Relaxed structures: P6/mmm LaCu2(10-11) on Pnma TiSi(001)

6 cells of LaCu2(10-11) on 6 of TiSi(001), with [10-1-2] along [010]; the film is strained by +1.8% and +1.2% in the plane and −1.9% along its normal. The learned potential PET-MAD placed the film on the substrate, for up to three pairs of terminations. DFT then relaxed up to 6 Å on each side of the interface, with the rest of the substrate held and the rest of the film rigid, and the same atoms of each slab alone.

The interface (60 Cu, 30 La, 60 Si and 60 Ti atoms), relaxed in r2SCAN+rVV10:
210
Lattice="10.8808 0 0 0 12.9997 0 0 0 38.4" pbc="T T F"
Si 2.719 0.216 7.401
Si 6.346 0.216 7.401
Si 9.973 0.216 7.401
Si 2.719 6.716 7.401
Si 6.346 6.716 7.401
Si 9.973 6.716 7.401
Ti 0.904 1.908 7.499
Ti 4.531 1.908 7.499
Ti 8.158 1.908 7.499
Ti 0.904 8.408 7.499
Ti 4.531 8.408 7.499
Ti 8.158 8.408 7.499
Si 2.718 3.554 8.326
Si 6.345 3.554 8.326
Si 9.972 3.554 8.326
Si 2.718 10.054 8.326
Si 6.345 10.054 8.326
Si 9.972 10.054 8.326
Ti 0.905 5.382 8.561
Ti 4.532 5.382 8.561
Ti 8.159 5.382 8.561
Ti 0.905 11.882 8.561
Ti 4.532 11.882 8.561
Ti 8.159 11.882 8.561
Ti 2.719 1.163 9.849
Ti 6.346 1.163 9.849
Ti 9.973 1.163 9.849
Ti 2.719 7.663 9.849
Ti 6.346 7.663 9.849
Ti 9.973 7.663 9.849
Si 0.906 2.981 9.883
Si 4.533 2.981 9.883
Si 8.159 2.981 9.883
Si 0.906 9.481 9.883
Si 4.533 9.481 9.883
Si 8.159 9.481 9.883
Ti 2.72 4.403 11.008
Ti 6.347 4.403 11.008
Ti 9.974 4.403 11.008
Si 0.906 6.213 10.96
Si 4.533 6.213 10.96
Si 8.16 6.213 10.96
Ti 2.72 10.903 11.008
Ti 6.347 10.903 11.008
Ti 9.974 10.903 11.008
Si 0.906 12.713 10.96
Si 4.533 12.713 10.96
Si 8.16 12.713 10.96
Ti 0.907 2.107 12.296
Ti 4.534 2.107 12.296
Ti 8.161 2.107 12.296
Ti 0.907 8.607 12.296
Ti 4.534 8.607 12.296
Ti 8.161 8.607 12.296
Si 2.72 0.286 12.379
Si 6.347 0.286 12.379
Si 9.974 0.286 12.379
Si 2.72 6.786 12.379
Si 6.347 6.786 12.379
Si 9.974 6.786 12.379
Si 2.72 3.536 13.429
Si 6.347 3.536 13.429
Si 9.974 3.536 13.429
Si 2.72 10.036 13.429
Si 6.347 10.036 13.429
Si 9.974 10.036 13.429
Ti 8.159 5.346 13.5
Ti 0.908 5.35 13.508
Ti 4.532 5.355 13.516
Ti 0.909 11.842 13.486
Ti 8.158 11.849 13.495
Ti 4.534 11.851 13.511
Ti 2.723 1.151 14.794
Ti 6.337 1.151 14.809
Ti 9.964 1.15 14.785
Ti 2.728 7.639 14.799
Ti 6.351 7.634 14.817
Ti 9.972 7.636 14.801
Si 8.163 9.465 14.846
Si 0.904 2.968 14.872
Si 4.525 2.972 14.872
Si 8.15 2.969 14.875
Si 0.911 9.456 14.854
Si 4.54 9.454 14.872
Si 0.919 6.207 15.924
Si 8.137 6.185 15.912
Ti 2.727 10.915 15.938
Si 0.912 12.713 15.87
Si 4.546 12.721 15.934
Si 8.153 12.719 15.898
Si 4.521 6.202 15.954
Ti 6.364 10.899 15.997
Ti 9.982 10.855 16.049
Ti 2.711 4.366 16.06
Ti 6.322 4.362 16.062
Ti 9.965 4.362 16.056
Ti 0.926 8.598 17.228
Ti 8.176 8.617 17.197
Si 9.994 0.252 17.317
Ti 0.914 2.118 17.269
Ti 4.43 2.123 17.261
Ti 8.139 2.101 17.269
Ti 4.58 8.573 17.273
Si 2.706 0.261 17.404
Si 9.939 6.767 17.372
Si 6.347 0.275 17.453
Si 2.708 6.787 17.511
Si 6.373 6.77 17.472
Ti 0.815 5.248 18.341
Si 2.79 9.953 18.285
Ti 0.938 11.667 18.282
Ti 8.243 11.703 18.3
Ti 8.12 5.151 18.372
Ti 4.524 5.258 18.407
Si 6.399 9.98 18.428
Ti 4.533 11.746 18.422
Si 6.233 3.358 18.553
Si 9.91 3.389 18.551
Si 10.032 9.813 18.613
Si 2.668 3.443 18.65
Cu 10.165 1.111 19.413
Cu 10.407 7.528 19.519
Cu 5.533 1.026 19.565
Cu 4.618 9.543 19.916
Cu 0.676 3.189 20.139
Cu 10.229 11.836 20.217
Cu 4.462 3.179 20.283
Cu 6.16 5.115 20.339
La 2.333 0.823 20.439
La 7.348 7.756 20.379
Cu 9.87 5.188 20.468
La 2.189 5.726 20.74
Cu 4.549 7.206 20.675
La 7.987 2.698 20.837
La 1.716 9.544 20.879
Cu 9.641 9.573 20.912
La 7.179 11.741 21.016
Cu 4.317 11.762 21.023
Cu 2.687 3.129 22.333
Cu 8.058 5.274 22.319
Cu 8.174 9.58 22.838
Cu 2.895 7.452 22.881
Cu 2.732 11.79 22.86
Cu 8.288 0.911 23.055
La 4.958 1.05 23.071
La 10.601 3.174 23.128
La 5.027 5.158 23.092
La 10.292 7.322 23.05
La 4.989 9.59 23.146
La 10.475 11.814 23.183
Cu 7.247 7.369 23.541
Cu 1.914 1.015 23.6
Cu 1.906 5.259 23.644
Cu 7.402 3.163 23.696
Cu 1.892 9.577 23.742
Cu 7.336 11.754 23.784
Cu 0.064 0.94 25.345
Cu 5.505 3.107 25.345
Cu 0.064 5.273 25.345
Cu 5.505 7.44 25.345
Cu 0.064 9.607 25.345
Cu 5.505 11.773 25.345
La 7.789 0.94 25.782
La 2.349 3.107 25.782
La 7.789 5.273 25.782
La 2.349 7.44 25.782
La 7.789 9.607 25.782
La 2.349 11.773 25.782
Cu 4.633 0.94 26.217
Cu 10.074 3.106 26.217
Cu 4.633 5.273 26.217
Cu 10.074 7.439 26.217
Cu 4.633 9.606 26.217
Cu 10.074 11.773 26.217
Cu 2.886 0.939 27.995
Cu 8.326 3.106 27.995
Cu 2.886 5.273 27.995
Cu 8.326 7.439 27.995
Cu 2.886 9.606 27.995
Cu 8.326 11.773 27.995
La 10.592 0.932 28.312
La 5.152 3.099 28.312
La 10.592 5.266 28.312
La 5.152 7.432 28.312
La 10.592 9.599 28.312
La 5.152 11.765 28.312
Cu 7.457 0.938 28.905
Cu 2.016 3.104 28.905
Cu 7.457 5.271 28.905
Cu 2.016 7.438 28.905
Cu 7.457 9.604 28.905
Cu 2.016 11.771 28.905
Cu 5.511 0.932 30.509
Cu 0.071 3.099 30.509
Cu 5.511 5.265 30.509
Cu 0.071 7.432 30.509
Cu 5.511 9.598 30.509
Cu 0.071 11.765 30.509
La 2.349 0.934 30.95
La 7.79 3.1 30.95
La 2.349 5.267 30.95
La 7.79 7.434 30.95
La 2.349 9.6 30.95
La 7.79 11.767 30.95
Cu 10.012 0.931 31.136
Cu 4.572 3.098 31.136
Cu 10.012 5.264 31.136
Cu 4.572 7.431 31.136
Cu 10.012 9.598 31.136
Cu 4.572 11.764 31.136

The strained slab of P6/mmm LaCu2(10-11) alone (60 Cu and 30 La atoms), relaxed in r2SCAN+rVV10:
90
Lattice="10.8808 0 0 0 12.9997 0 0 0 24" pbc="T T F"
Cu 5.279 0.931 6.53
Cu 10.72 3.097 6.531
Cu 5.279 5.264 6.53
Cu 10.719 7.43 6.53
Cu 5.279 9.597 6.53
Cu 10.72 11.764 6.53
La 2.067 0.93 6.843
La 7.508 3.098 6.842
La 2.067 5.264 6.843
La 7.507 7.431 6.842
La 2.067 9.597 6.843
La 7.508 11.764 6.842
Cu 9.827 0.93 7.167
Cu 4.386 3.097 7.167
Cu 9.827 5.264 7.167
Cu 4.386 7.431 7.167
Cu 9.827 9.597 7.166
Cu 4.387 11.764 7.167
Cu 8.033 0.931 8.883
Cu 2.592 3.098 8.883
Cu 8.033 5.264 8.883
Cu 2.593 7.431 8.883
Cu 8.033 9.598 8.883
Cu 2.593 11.764 8.883
La 4.916 0.932 9.382
La 10.356 3.098 9.382
La 4.916 5.265 9.383
La 10.356 7.431 9.382
La 4.916 9.598 9.382
La 10.356 11.764 9.383
Cu 1.749 0.931 9.81
Cu 7.19 3.098 9.81
Cu 1.749 5.264 9.81
Cu 7.19 7.431 9.81
Cu 1.749 9.598 9.81
Cu 7.19 11.764 9.81
Cu 10.838 0.931 11.563
Cu 5.398 3.098 11.563
Cu 10.838 5.264 11.563
Cu 5.398 7.431 11.563
Cu 10.838 9.598 11.563
Cu 5.398 11.764 11.563
La 7.683 0.931 11.999
La 2.242 3.098 11.999
La 7.683 5.264 11.999
La 2.242 7.431 11.999
La 7.683 9.598 11.999
La 2.242 11.764 11.999
Cu 4.527 0.931 12.435
Cu 9.967 3.097 12.435
Cu 4.527 5.264 12.435
Cu 9.967 7.43 12.435
Cu 4.527 9.597 12.435
Cu 9.967 11.764 12.435
Cu 2.779 0.93 14.213
Cu 8.22 3.097 14.213
Cu 2.779 5.264 14.213
Cu 8.22 7.43 14.213
Cu 2.779 9.597 14.213
Cu 8.22 11.764 14.213
La 10.486 0.923 14.53
La 5.045 3.09 14.53
La 10.486 5.257 14.53
La 5.045 7.423 14.53
La 10.486 9.59 14.53
La 5.045 11.756 14.53
Cu 7.35 0.929 15.123
Cu 1.91 3.095 15.123
Cu 7.35 5.262 15.123
Cu 1.91 7.429 15.123
Cu 7.35 9.595 15.123
Cu 1.91 11.762 15.123
Cu 5.405 0.923 16.727
Cu 10.845 3.09 16.727
Cu 5.405 5.256 16.727
Cu 10.845 7.423 16.727
Cu 5.405 9.589 16.727
Cu 10.845 11.756 16.727
La 2.243 0.925 17.168
La 7.683 3.091 17.168
La 2.243 5.258 17.168
La 7.683 7.424 17.168
La 2.243 9.591 17.168
La 7.683 11.758 17.168
Cu 9.906 0.922 17.354
Cu 4.465 3.089 17.354
Cu 9.906 5.255 17.354
Cu 4.465 7.422 17.354
Cu 9.906 9.589 17.354
Cu 4.465 11.755 17.354
